Relaxed point defects in ZrSn2O6 (Pnnm)

Each is one defect in a periodic cell, named by the atoms that it adds and removes. Nearby atoms may have rearranged, and its site needn't be the most stable one. Unless it was free, the lattice is the bulk crystal's, which may come from another functional.

One interstitial Zr atom (O72Sn24Zr13, charge +4), loosely relaxed in r2SCAN:
109
Lattice="0 9.6126 0 0 0 9.6405 14.4183 0 0" pbc="T T T"
Zr 0.05 0.024 0.025
Sn 4.712 0.035 0.047
O 10.998 1.481 0.045
O 1.457 1.578 0.017
Zr 14.324 4.823 0.012
O 3.346 8.121 0.017
O 13.002 8.076 0.034
Sn 9.607 9.611 0.039
O 6.17 1.51 0.103
O 8.166 8.16 0.098
O 13.446 0.921 1.606
O 3.748 0.951 1.604
O 8.68 0.952 1.605
Sn 11.993 2.408 1.607
Sn 2.416 2.513 1.607
Zr 7.291 2.515 1.61
O 0.906 3.948 1.607
O 10.566 3.899 1.601
O 5.835 4.045 1.607
O 8.63 5.64 1.603
O 3.844 5.735 1.604
O 13.354 5.699 1.605
Zr 7.126 7.117 1.606
Sn 2.389 7.179 1.606
Sn 11.94 7.189 1.604
O 0.987 8.692 1.606
O 5.674 8.691 1.606
O 10.584 8.702 1.604
O 6.168 1.51 3.109
O 8.167 8.163 3.109
Zr 0.05 0.024 3.187
Sn 4.708 0.038 3.162
Sn 9.61 -0.001 3.17
O 10.997 1.484 3.171
O 1.457 1.577 3.193
O 12.945 3.259 3.23
O 3.427 3.363 3.227
Sn 9.628 4.797 3.243
Zr 14.32 4.826 3.203
Sn 4.83 4.862 3.225
O 1.399 6.313 3.24
O 3.348 8.122 3.195
O 13.004 8.077 3.173
O 8.187 3.292 3.328
O 11.018 6.324 3.257
O 6.208 6.375 3.297
Zr 7.205 7.507 4.732
O 8.576 0.766 4.803
O 3.778 0.942 4.793
O 13.463 0.877 4.821
Zr 7.089 2.189 4.773
Sn 11.984 2.225 4.757
Sn 2.415 2.445 4.792
O 0.956 3.912 4.765
O 10.682 3.882 4.839
O 3.835 5.743 4.811
O 8.57 5.765 4.755
Sn 2.425 7.246 4.786
Sn 12.024 7.37 4.781
O 0.997 8.706 4.813
O 5.682 8.827 4.816
O 10.597 8.796 4.791
O 5.918 4.028 4.942
O 13.209 5.596 5.015
Zr 0.083 0.006 6.425
Sn 4.648 0.048 6.427
O 6.09 1.468 6.429
O 11.028 1.471 6.425
O 1.452 1.589 6.425
O 8.157 3.011 6.424
O 12.924 3.251 6.428
O 3.317 3.379 6.425
Zr 0.255 4.784 6.427
Sn 11.561 4.751 6.427
Sn 4.693 4.867 6.427
Zr 7.896 4.928 6.416
O 1.489 6.338 6.425
O 6.326 6.307 6.423
O 10.922 6.582 6.422
O 3.359 8.109 6.424
O 8.199 8.134 6.428
O 12.994 8.152 6.423
Sn 9.623 9.611 6.426
O 13.205 5.595 7.838
O 5.91 4.024 7.914
O 8.581 0.774 8.048
O 13.463 0.875 8.031
O 10.684 3.879 8.014
O 3.835 5.745 8.041
O 0.997 8.706 8.039
O 5.679 8.819 8.035
O 3.776 0.94 8.061
Zr 7.093 2.196 8.083
Sn 11.982 2.22 8.097
Sn 2.415 2.444 8.056
O 0.956 3.912 8.087
O 8.565 5.757 8.084
Sn 2.426 7.247 8.062
Sn 12.024 7.372 8.062
Zr 7.201 7.496 8.12
O 10.599 8.798 8.06
O 8.186 3.293 9.53
O 12.946 3.256 9.623
O 3.423 3.362 9.625
Sn 9.624 4.799 9.6
Sn 4.829 4.858 9.625
O 1.401 6.314 9.61
O 11.015 6.327 9.588
O 6.207 6.372 9.558

One interstitial Sn atom (O72Sn25Zr12, charge +4), loosely relaxed in r2SCAN:
109
Lattice="0 9.6126 0 0 0 9.6405 14.4183 0 0" pbc="T T T"
Sn 4.81 0.028 0.018
O 11.061 1.433 0.045
Sn 4.83 4.803 0.02
Sn 9.599 4.761 0.018
Zr 14.392 4.858 0.012
O 11.12 6.162 0.035
O 3.293 8.24 0.034
O 8.134 8.165 0.001
Zr 0.016 9.549 0.015
Sn 9.59 9.602 0.019
O 3.365 3.352 0.051
O 8.686 0.912 1.607
O 13.505 0.901 1.605
O 3.866 0.964 1.606
Sn 2.392 2.394 1.606
Zr 7.206 2.393 1.606
Sn 12.018 2.4 1.606
O 10.542 3.824 1.606
O 0.912 3.894 1.605
O 5.734 3.884 1.608
O 8.719 5.731 1.607
O 3.864 5.764 1.606
O 13.512 5.807 1.605
Sn 2.422 7.196 1.605
Zr 7.208 7.203 1.607
Sn 11.992 7.209 1.606
O 0.902 8.6 1.605
O 10.553 8.642 1.607
O 5.693 8.673 1.608
Sn 4.808 0.029 3.196
O 1.518 1.414 3.244
O 6.267 1.447 3.218
O 11.06 1.433 3.166
O 8.14 3.342 3.218
O 3.365 3.353 3.162
O 12.897 3.377 3.242
Sn 4.829 4.804 3.195
Sn 9.6 4.76 3.195
Zr 14.391 4.858 3.199
O 6.282 6.243 3.214
O 11.119 6.162 3.176
O 3.293 8.24 3.177
O 8.134 8.165 3.214
Zr 0.016 9.551 3.195
Sn 9.591 9.601 3.196
O 1.49 6.341 3.269
O 12.925 8.065 3.272
O 13.413 0.978 4.689
O 1.013 3.815 4.67
O 8.734 0.955 4.811
Sn 2.551 2.427 4.763
Zr 7.207 2.394 4.815
Sn 11.869 2.371 4.765
O 5.68 3.836 4.812
O 10.548 3.878 4.846
O 3.923 5.735 4.809
O 8.746 5.755 4.802
Sn 2.611 7.235 4.77
Zr 7.21 7.203 4.81
Sn 11.8 7.166 4.768
O 5.666 8.649 4.8
O 10.491 8.668 4.812
O 3.856 0.908 4.852
O 13.621 5.832 5.049
O 0.799 8.564 5.054
Zr 14.237 0.534 6.424
O 6.295 1.421 6.426
O 11.106 1.389 6.424
O 1.355 1.792 6.426
O 13.026 3.056 6.425
O 3.306 3.41 6.426
O 8.113 3.368 6.427
Zr 0.206 4.222 6.426
Sn 4.848 4.796 6.427
Sn 9.561 4.791 6.427
O 1.658 6.134 6.425
O 6.302 6.228 6.426
O 11.064 6.235 6.424
Sn 14.414 7.19 6.424
O 3.349 8.163 6.424
O 8.111 8.182 6.427
O 12.758 8.255 6.426
Sn 4.853 9.606 6.427
Sn 9.569 9.611 6.427
O 13.621 5.833 7.801
O 0.799 8.562 7.798
O 3.856 0.909 8.002
O 8.734 0.956 8.042
Zr 7.207 2.394 8.039
O 5.68 3.835 8.042
O 10.548 3.877 8.007
O 3.924 5.735 8.045
Zr 7.21 7.203 8.044
O 10.49 8.668 8.043
Sn 2.551 2.429 8.089
Sn 11.869 2.369 8.083
O 8.745 5.755 8.051
Sn 2.613 7.236 8.079
Sn 11.797 7.164 8.08
O 5.667 8.649 8.053
O 13.414 0.977 8.162
O 1.013 3.815 8.181
O 1.519 1.413 9.607
O 6.267 1.447 9.635
O 8.14 3.342 9.636
O 12.896 3.375 9.609
O 6.282 6.243 9.639
O 1.491 6.341 9.58
O 12.923 8.063 9.578

One interstitial Sn atom (O72Sn25Zr12, charge +2), loosely relaxed in r2SCAN:
109
Lattice="0 9.6126 0 0 0 9.6405 14.4183 0 0" pbc="T T T"
Zr 0.051 0.028 0.024
Sn 4.698 0.038 0.032
O 1.47 1.554 0.002
O 13.009 3.241 0.015
Sn 9.613 4.801 0.031
Zr 14.382 4.82 0.002
O 3.33 8.144 0.007
O 12.948 8.167 0.049
Sn 9.619 9.61 0.026
O 6.194 1.444 0.075
O 11.126 1.363 0.055
O 8.076 8.253 0.067
O 13.507 0.944 1.605
O 3.766 0.971 1.604
O 8.733 0.982 1.608
Sn 12.017 2.395 1.607
Sn 2.398 2.491 1.603
Zr 7.238 2.466 1.607
O 0.942 3.928 1.604
O 10.556 3.855 1.608
O 5.757 3.974 1.605
O 3.841 5.749 1.604
O 8.644 5.704 1.609
O 13.428 5.743 1.604
Sn 2.405 7.196 1.602
Zr 7.115 7.166 1.607
Sn 11.958 7.188 1.604
O 10.497 8.621 1.607
O 0.98 8.675 1.604
O 5.641 8.696 1.605
O 6.193 1.443 3.138
O 8.077 8.253 3.146
Zr 0.051 0.028 3.184
Sn 4.696 0.039 3.176
O 11.126 1.365 3.16
O 1.47 1.554 3.204
O 13.009 3.241 3.197
O 3.334 3.401 3.214
Sn 4.78 4.849 3.215
Sn 9.615 4.799 3.189
Zr 14.381 4.82 3.207
O 1.487 6.274 3.223
O 11.064 6.293 3.249
O 6.153 6.378 3.239
O 3.329 8.144 3.199
O 12.948 8.168 3.159
Sn 9.62 9.61 3.19
O 8.133 3.311 3.275
O 8.508 5.852 4.536
O 10.692 3.74 4.572
Sn 12.061 2.23 4.737
Zr 7.143 7.455 4.724
O 8.654 0.869 4.822
O 3.795 0.992 4.781
Zr 7.085 2.269 4.777
Sn 2.393 2.477 4.806
O 0.897 3.88 4.845
O 5.71 3.891 4.807
O 13.43 5.768 4.833
Sn 2.437 7.218 4.794
Sn 12.076 7.335 4.783
O 0.982 8.658 4.774
O 10.574 8.727 4.811
O 5.6 8.752 4.837
O 13.555 0.929 4.861
O 3.897 5.789 4.855
Sn 4.623 0.081 6.424
O 6.15 1.393 6.426
O 1.524 1.521 6.424
O 11.067 1.497 6.426
O 7.911 3.193 6.426
O 3.327 3.382 6.423
O 12.693 3.485 6.428
Sn 10.878 4.52 6.428
Sn 4.789 4.796 6.424
Zr 0.06 4.903 6.425
Sn 8.335 5.124 6.428
O 6.491 6.111 6.426
O 1.491 6.329 6.423
O 11.185 6.485 6.424
O 8.163 8.133 6.426
O 3.281 8.184 6.423
O 13.008 8.215 6.425
Zr 0.158 9.569 6.425
Sn 9.634 9.61 6.427
O 8.654 0.87 8.032
O 13.554 0.928 7.989
Sn 2.395 2.478 8.04
O 0.897 3.88 8.003
O 5.71 3.891 8.042
O 3.897 5.79 7.994
O 13.43 5.769 8.016
Sn 2.438 7.219 8.05
O 10.573 8.727 8.044
O 5.601 8.751 8.013
O 3.796 0.992 8.068
Sn 12.059 2.229 8.118
Zr 7.086 2.27 8.077
Sn 12.075 7.336 8.065
Zr 7.143 7.453 8.128
O 0.982 8.658 8.075
O 10.691 3.74 8.285
O 8.51 5.853 8.319
O 8.132 3.312 9.58
O 3.335 3.402 9.634
Sn 4.78 4.848 9.634
O 1.488 6.273 9.622
O 11.064 6.293 9.601
O 6.155 6.377 9.613

One interstitial Sn atom (O72Sn25Zr12, charge +3, atomic moments summing to 0.8 μB), loosely relaxed in r2SCAN:
109
Lattice="0 9.6126 0 0 0 9.6405 14.4183 0 0" pbc="T T T"
Zr 0.056 0.021 0.025
Sn 4.7 0.046 0.035
O 1.471 1.553 0.004
Sn 9.617 4.803 0.023
Zr 14.364 4.827 0.001
O 3.334 8.145 0.01
O 12.953 8.153 0.047
Sn 9.612 9.608 0.03
O 11.09 1.393 0.054
O 6.202 1.456 0.08
O 8.097 8.222 0.079
O 13.497 0.945 1.605
O 3.772 0.979 1.604
O 8.719 0.977 1.606
Sn 12.015 2.397 1.607
Sn 2.395 2.498 1.604
Zr 7.252 2.479 1.606
O 0.914 3.922 1.605
O 10.553 3.858 1.607
O 5.774 3.985 1.605
O 8.639 5.695 1.608
O 13.414 5.739 1.605
O 3.867 5.763 1.604
Sn 2.406 7.191 1.604
Zr 7.102 7.151 1.605
Sn 11.956 7.193 1.605
O 10.512 8.636 1.606
O 0.98 8.671 1.604
O 5.644 8.69 1.605
O 6.202 1.456 3.132
O 8.097 8.222 3.133
Zr 0.056 0.021 3.184
Sn 4.698 0.046 3.174
O 11.089 1.393 3.159
O 1.47 1.552 3.203
O 12.968 3.257 3.215
O 3.341 3.403 3.217
Sn 4.792 4.845 3.22
Sn 9.617 4.802 3.194
Zr 14.364 4.827 3.209
O 1.475 6.274 3.228
O 11.057 6.291 3.247
O 3.335 8.146 3.199
O 12.954 8.153 3.162
Sn 9.613 9.607 3.182
O 8.142 3.325 3.287
O 6.195 6.356 3.27
O 8.594 5.856 4.62
Sn 12.042 2.209 4.74
O 10.637 3.748 4.656
Zr 7.152 7.483 4.725
O 8.632 0.842 4.816
O 3.802 0.999 4.782
Zr 7.091 2.258 4.769
Sn 2.388 2.473 4.804
O 0.893 3.882 4.83
O 5.749 3.909 4.832
O 3.898 5.787 4.847
Sn 2.444 7.226 4.794
Sn 12.057 7.343 4.779
O 0.978 8.654 4.781
O 10.574 8.742 4.804
O 5.62 8.775 4.837
O 13.538 0.91 4.854
O 13.355 5.724 4.875
Sn 4.627 0.092 6.425
O 6.154 1.426 6.426
O 1.513 1.518 6.424
O 11.061 1.483 6.426
O 8.046 3.156 6.426
O 3.317 3.386 6.423
O 12.736 3.437 6.427
Sn 11.019 4.57 6.427
Sn 4.771 4.805 6.425
Zr 0.099 4.889 6.425
Sn 8.273 5.093 6.427
O 6.479 6.129 6.426
O 1.503 6.328 6.424
O 11.053 6.526 6.424
O 8.164 8.135 6.426
O 3.299 8.184 6.423
O 12.988 8.185 6.425
Zr 0.144 9.566 6.425
Sn 9.629 9.609 6.427
O 8.633 0.843 8.036
O 13.537 0.911 7.997
Sn 2.389 2.474 8.042
O 0.893 3.882 8.021
O 5.75 3.908 8.019
O 13.356 5.725 7.976
O 3.898 5.787 8.003
O 10.574 8.742 8.049
O 5.621 8.774 8.013
O 3.802 1 8.068
Sn 12.04 2.209 8.113
Zr 7.092 2.258 8.084
Sn 2.445 7.226 8.051
Sn 12.057 7.342 8.069
Zr 7.152 7.483 8.127
O 0.978 8.654 8.069
O 10.636 3.75 8.199
O 8.596 5.856 8.234
O 8.142 3.325 9.567
O 12.967 3.257 9.637
O 3.34 3.403 9.633
Sn 4.792 4.844 9.628
O 1.476 6.275 9.619
O 11.057 6.292 9.604
O 6.196 6.355 9.581

O in place of one Zr atom (O73Sn24Zr11, charge -2), loosely relaxed in r2SCAN:
108
Lattice="0 9.6126 0 0 0 9.6405 14.4183 0 0" pbc="T T T"
Sn 4.775 0.019 0.006
O 6.268 1.47 0.006
O 10.988 1.509 0.03
O 3.396 3.379 0.011
O 8.172 3.358 0.002
Sn 4.79 4.835 0.009
Sn 9.639 4.828 0.007
O 6.288 6.259 0.003
O 8.175 8.137 0.002
O 8.674 0.897 1.605
O 3.901 0.956 1.62
Sn 2.383 2.385 1.585
Zr 7.21 2.415 1.609
Sn 11.998 2.416 1.639
O 0.91 3.877 1.628
O 5.754 3.915 1.619
O 10.575 3.895 1.589
O 8.723 5.729 1.618
O 3.894 5.78 1.611
O 13.482 5.815 1.568
Sn 2.419 7.233 1.603
Zr 7.208 7.214 1.614
Sn 12.016 7.242 1.61
O 5.758 8.714 1.606
O 10.565 8.688 1.605
O 1.002 8.568 1.75
O 13.39 1.094 1.906
Zr 0.041 0.009 3.065
Sn 4.791 0.015 3.216
Sn 9.629 0.009 3.217
O 1.554 1.485 3.24
O 6.271 1.471 3.215
O 8.183 3.338 3.22
O 3.356 3.352 3.201
Sn 4.775 4.825 3.211
Sn 9.668 4.768 3.227
Zr 14.415 4.837 3.213
O 1.563 6.214 3.242
O 6.279 6.263 3.218
O 11.065 6.27 3.196
O 3.443 8.103 3.235
O 8.178 8.147 3.212
O 12.902 8.125 3.204
O 10.962 1.545 3.255
O 12.846 3.447 3.265
O 8.667 0.894 4.833
O 3.885 0.954 4.833
Sn 12.06 2.349 4.834
Sn 2.424 2.426 4.824
Zr 7.204 2.403 4.823
O 0.916 3.842 4.804
O 5.727 3.887 4.82
O 3.894 5.742 4.823
O 8.705 5.708 4.81
O 13.474 5.765 4.847
Sn 2.439 7.219 4.819
Zr 7.219 7.208 4.816
Sn 12.005 7.207 4.791
O 0.975 8.633 4.821
O 5.777 8.73 4.818
O 10.544 8.671 4.813
O 13.483 0.919 4.859
O 10.584 3.854 4.854
Sn 4.802 0.006 6.427
O 1.484 1.518 6.433
O 6.275 1.466 6.432
O 11.029 1.479 6.444
O 3.355 3.344 6.443
O 8.161 3.346 6.435
Zr 0.034 4.802 6.425
Sn 4.786 4.817 6.429
Sn 9.627 4.783 6.421
O 1.579 6.189 6.403
O 6.287 6.256 6.422
O 11.038 6.265 6.386
O 3.461 8.087 6.404
O 8.167 8.14 6.43
O 12.899 8.116 6.38
Zr 0.116 9.522 6.442
Sn 9.624 9.599 6.425
O 12.964 3.247 6.502
O 1.049 8.555 7.803
Sn 11.991 7.191 7.948
O 3.905 0.949 8.02
O 8.684 0.908 8.034
Zr 7.2 2.408 8.043
O 0.953 3.887 8.029
O 5.745 3.907 8.033
O 10.56 3.901 8.046
O 8.72 5.737 8.036
O 3.91 5.767 8.031
O 13.466 5.765 8.026
Sn 2.447 7.21 8.035
Zr 7.202 7.213 8.033
O 5.76 8.715 8.044
O 10.533 8.656 8.02
O 13.195 0.64 8.085
Sn 2.411 2.387 8.07
Sn 11.94 2.389 8.071
O 13.5 0.042 9.355
O 12.866 8.259 9.507
O 1.537 1.539 9.635
O 12.908 3.321 9.624
Zr 0.032 4.797 9.634
O 1.553 6.225 9.632
O 11.112 6.328 9.625
O 3.423 8.111 9.638
Sn 9.624 9.598 9.638

O in place of one Zr atom (O73Sn24Zr11, charge -4), loosely relaxed in r2SCAN:
108
Lattice="0 9.6126 0 0 0 9.6405 14.4183 0 0" pbc="T T T"
Sn 4.778 0.013 0.017
O 1.665 1.446 0.027
O 6.266 1.47 0.014
O 10.984 1.529 0.011
O 8.154 3.343 0.017
O 3.411 3.375 0.013
O 12.834 3.412 0.017
Sn 4.792 4.833 0.017
Sn 9.642 4.778 0.014
Zr 14.416 4.805 0.017
O 1.553 6.221 0.018
O 11.017 6.242 0.008
O 6.283 6.261 0.014
O 12.902 8.029 0.032
O 3.43 8.104 0.017
O 8.18 8.13 0.016
Sn 9.66 9.593 0.01
O 8.668 0.891 1.612
O 3.946 0.955 1.648
Sn 2.411 2.368 1.599
Zr 7.209 2.401 1.623
Sn 12.006 2.389 1.62
O 0.946 3.841 1.612
O 10.531 3.838 1.625
O 5.752 3.915 1.637
O 8.678 5.689 1.631
O 3.897 5.775 1.623
Sn 2.418 7.222 1.626
Zr 7.23 7.199 1.622
Sn 12.042 7.21 1.599
O 5.771 8.7 1.613
O 10.533 8.662 1.629
O 13.489 5.71 1.651
O 13.378 1.024 1.805
O 1.042 8.575 1.821
Zr 0 9.608 3.085
O 1.55 1.484 3.241
O 6.282 1.457 3.227
O 10.961 1.525 3.247
O 3.371 3.344 3.218
O 8.161 3.338 3.235
Zr 0.027 4.773 3.229
Sn 4.766 4.835 3.232
Sn 9.657 4.773 3.227
O 6.271 6.268 3.232
O 11.049 6.267 3.211
O 8.175 8.133 3.228
O 12.892 8.101 3.241
Sn 4.814 9.602 3.229
Sn 9.639 9.599 3.226
O 12.865 3.394 3.251
O 1.573 6.192 3.259
O 3.46 8.087 3.258
O 8.644 0.872 4.828
O 3.931 0.951 4.827
Sn 2.441 2.394 4.834
Zr 7.208 2.405 4.835
Sn 12.03 2.357 4.826
O 0.938 3.804 4.848
O 5.727 3.898 4.835
O 10.562 3.868 4.827
O 8.698 5.703 4.833
O 13.493 5.722 4.822
O 3.875 5.761 4.836
Zr 7.227 7.193 4.836
Sn 12.014 7.17 4.826
Sn 2.377 7.262 4.841
O 5.792 8.719 4.837
O 10.552 8.666 4.838
O 13.464 0.942 4.861
O 0.944 8.677 4.853
O 1.609 1.447 6.413
O 6.276 1.461 6.443
O 10.917 1.582 6.405
O 8.162 3.338 6.434
O 12.849 3.385 6.426
Zr 0.015 4.795 6.442
Sn 4.765 4.835 6.441
Sn 9.661 4.776 6.438
O 1.573 6.188 6.42
O 6.271 6.267 6.436
O 12.955 8.009 6.392
O 3.461 8.086 6.422
O 8.169 8.139 6.439
Sn 4.806 9.608 6.44
Sn 9.634 9.611 6.435
O 3.376 3.343 6.456
O 11.051 6.266 6.452
Zr 0.007 9.611 6.581
O 1.03 8.563 7.843
O 12.816 0.438 7.854
O 3.942 0.954 8.03
Zr 7.209 2.408 8.048
Sn 12 2.395 8.044
O 0.945 3.847 8.049
O 10.527 3.843 8.047
O 5.754 3.918 8.037
O 8.672 5.686 8.036
O 13.482 5.71 8.035
Zr 7.231 7.202 8.045
O 10.517 8.647 8.025
O 8.665 0.891 8.054
O 13.934 1.472 8.053
Sn 2.397 2.359 8.073
O 3.899 5.778 8.052
Sn 2.418 7.22 8.052
Sn 12.064 7.237 8.067
O 5.769 8.703 8.057

O in place of one Zr atom (O73Sn24Zr11, charge -1, atomic moments summing to 0.9 μB), loosely relaxed in r2SCAN:
108
Lattice="0 9.6126 0 0 0 9.6405 14.4183 0 0" pbc="T T T"
Sn 4.772 0.025 0.002
O 6.27 1.467 0.004
O 11.002 1.5 0.019
O 3.391 3.379 0.005
O 8.172 3.359 0.003
Sn 4.793 4.832 0.005
Sn 9.62 4.843 0.008
O 6.285 6.26 0.003
O 8.171 8.14 0.003
Sn 9.618 9.594 -0.001
O 8.688 0.901 1.607
O 3.893 0.956 1.619
Sn 2.389 2.391 1.578
Zr 7.207 2.411 1.607
Sn 11.964 2.434 1.627
O 0.915 3.888 1.625
O 5.75 3.908 1.616
O 10.571 3.918 1.59
O 8.724 5.741 1.622
O 3.89 5.772 1.61
O 13.47 5.81 1.574
Sn 2.431 7.229 1.601
Zr 7.199 7.221 1.615
O 5.748 8.717 1.604
O 10.58 8.687 1.604
Sn 11.988 7.206 1.653
O 13.349 1.017 1.751
O 0.999 8.571 1.758
Zr 0.047 9.61 3.068
Sn 4.79 0.02 3.215
Sn 9.63 0.003 3.219
O 1.514 1.5 3.226
O 6.274 1.468 3.217
O 10.997 1.523 3.241
O 3.349 3.347 3.199
O 8.183 3.334 3.216
O 12.89 3.375 3.237
Zr 0.005 4.839 3.215
Sn 4.78 4.817 3.21
Sn 9.649 4.77 3.233
O 1.55 6.23 3.233
O 6.276 6.264 3.217
O 11.056 6.261 3.226
O 3.431 8.111 3.227
O 12.909 8.122 3.209
O 8.176 8.151 3.215
O 8.694 0.91 4.836
O 13.482 0.91 4.822
O 3.867 0.951 4.827
Sn 12.056 2.346 4.841
Sn 2.416 2.427 4.82
Zr 7.207 2.402 4.824
O 0.915 3.853 4.807
O 5.727 3.885 4.82
O 3.888 5.736 4.819
O 8.696 5.704 4.813
O 13.459 5.752 4.844
Sn 2.447 7.217 4.813
Zr 7.21 7.211 4.818
Sn 12.006 7.212 4.804
O 0.974 8.64 4.807
O 5.766 8.73 4.817
O 10.555 8.678 4.816
O 10.59 3.847 4.853
Sn 4.798 0.013 6.424
O 1.463 1.523 6.429
O 6.276 1.465 6.429
O 3.347 3.342 6.44
O 8.166 3.345 6.436
Zr 0.039 4.812 6.427
Sn 4.784 4.814 6.428
Sn 9.617 4.79 6.419
O 1.567 6.206 6.396
O 6.28 6.259 6.423
O 11.035 6.266 6.385
O 3.449 8.096 6.4
O 8.169 8.143 6.429
O 12.897 8.13 6.397
Zr 0.123 9.519 6.42
Sn 9.629 9.595 6.429
O 11.077 1.451 6.47
O 12.979 3.229 6.509
O 1.039 8.562 7.8
Sn 11.976 7.181 7.946
O 3.894 0.95 8.017
O 8.695 0.91 8.034
Zr 7.2 2.408 8.042
O 0.951 3.897 8.031
O 5.743 3.904 8.03
O 10.559 3.925 8.05
O 8.72 5.748 8.035
O 3.901 5.766 8.03
O 13.462 5.78 8.033
Sn 2.448 7.217 8.03
Zr 7.193 7.22 8.032
O 5.75 8.718 8.041
O 10.551 8.659 8.032
Sn 2.404 2.389 8.066
Sn 11.926 2.426 8.078
O 13.255 0.618 8.2
O 13.629 9.581 9.395
O 12.906 8.298 9.536
O 1.523 1.544 9.636
O 12.91 3.322 9.63
Zr 0.038 4.806 9.636
O 1.539 6.248 9.633
O 11.121 6.351 9.634
O 3.413 8.118 9.637

O in place of one Zr atom (O73Sn24Zr11, charge -3, atomic moments summing to 0.9 μB), loosely relaxed in r2SCAN:
108
Lattice="0 9.6126 0 0 0 9.6405 14.4183 0 0" pbc="T T T"
Sn 4.775 0.013 0.011
O 6.267 1.461 0.016
O 10.96 1.527 0.031
O 8.143 3.35 0.018
O 3.41 3.37 0.009
O 12.839 3.376 0.003
Zr 0.01 4.803 0.01
Sn 4.798 4.823 0.018
Sn 9.595 4.808 0.033
O 1.553 6.217 0.011
O 11.012 6.231 0.012
O 6.278 6.258 0.02
O 3.426 8.101 0.01
O 8.166 8.133 0.015
O 12.86 8.073 0.002
Sn 9.644 9.581 0.019
O 8.67 0.894 1.62
O 3.924 0.952 1.632
Sn 2.396 2.369 1.576
Zr 7.211 2.396 1.626
Sn 11.994 2.391 1.641
O 0.929 3.841 1.616
O 10.529 3.841 1.622
O 5.753 3.906 1.633
O 13.484 5.718 1.627
O 3.891 5.771 1.619
Sn 2.418 7.224 1.619
Zr 7.215 7.207 1.628
Sn 12.038 7.22 1.585
O 5.759 8.704 1.611
O 10.523 8.657 1.636
O 8.671 5.7 1.655
O 13.376 1.029 1.762
O 1.031 8.572 1.793
Zr 14.409 0.005 3.04
O 1.545 1.481 3.22
O 6.28 1.455 3.228
O 3.362 3.344 3.199
O 8.17 3.335 3.236
Zr 0.011 4.792 3.224
Sn 4.773 4.821 3.223
Sn 9.669 4.768 3.24
O 6.264 6.266 3.231
O 11.064 6.26 3.214
O 3.452 8.089 3.246
O 8.16 8.144 3.232
O 12.894 8.102 3.231
Sn 4.804 9.609 3.222
Sn 9.633 9.6 3.233
O 10.978 1.512 3.263
O 12.861 3.392 3.264
O 1.567 6.196 3.251
O 8.667 0.887 4.845
O 3.921 0.952 4.819
Sn 12.048 2.339 4.849
Sn 2.439 2.402 4.808
Zr 7.214 2.401 4.835
O 0.927 3.809 4.834
O 5.732 3.888 4.826
O 3.885 5.75 4.832
O 8.694 5.712 4.82
O 13.486 5.729 4.843
Sn 2.416 7.232 4.829
Zr 7.21 7.201 4.833
Sn 12.013 7.185 4.827
O 0.967 8.642 4.846
O 5.777 8.715 4.832
O 10.539 8.654 4.839
O 13.478 0.935 4.868
O 10.565 3.847 4.863
Sn 4.801 0 6.431
O 1.613 1.451 6.392
O 6.28 1.455 6.439
O 3.374 3.345 6.437
O 8.151 3.349 6.439
Zr 0.031 4.791 6.442
Sn 4.783 4.817 6.435
Sn 9.62 4.81 6.431
O 1.575 6.19 6.418
O 6.27 6.258 6.433
O 3.451 8.089 6.421
O 8.157 8.135 6.442
O 12.919 8.072 6.413
Sn 9.626 9.588 6.444
O 10.995 1.5 6.458
O 12.886 3.311 6.496
O 11.05 6.268 6.451
Zr 0.101 9.527 6.489
O 1.034 8.546 7.845
O 13.015 0.593 8.032
O 3.938 0.956 8.024
Zr 7.205 2.396 8.049
O 0.969 3.864 8.042
O 5.75 3.902 8.038
O 10.469 3.881 8.05
O 8.657 5.715 8.04
O 13.476 5.704 8.029
O 3.905 5.764 8.044
Sn 2.438 7.206 8.049
Zr 7.202 7.209 8.049
O 5.754 8.705 8.05
O 10.532 8.661 8.036
O 8.673 0.896 8.054
O 14.083 1.447 8.092
Sn 2.427 2.377 8.054
Sn 11.88 2.457 8.081
Sn 12.037 7.208 8.066
O 1.626 1.467 9.629
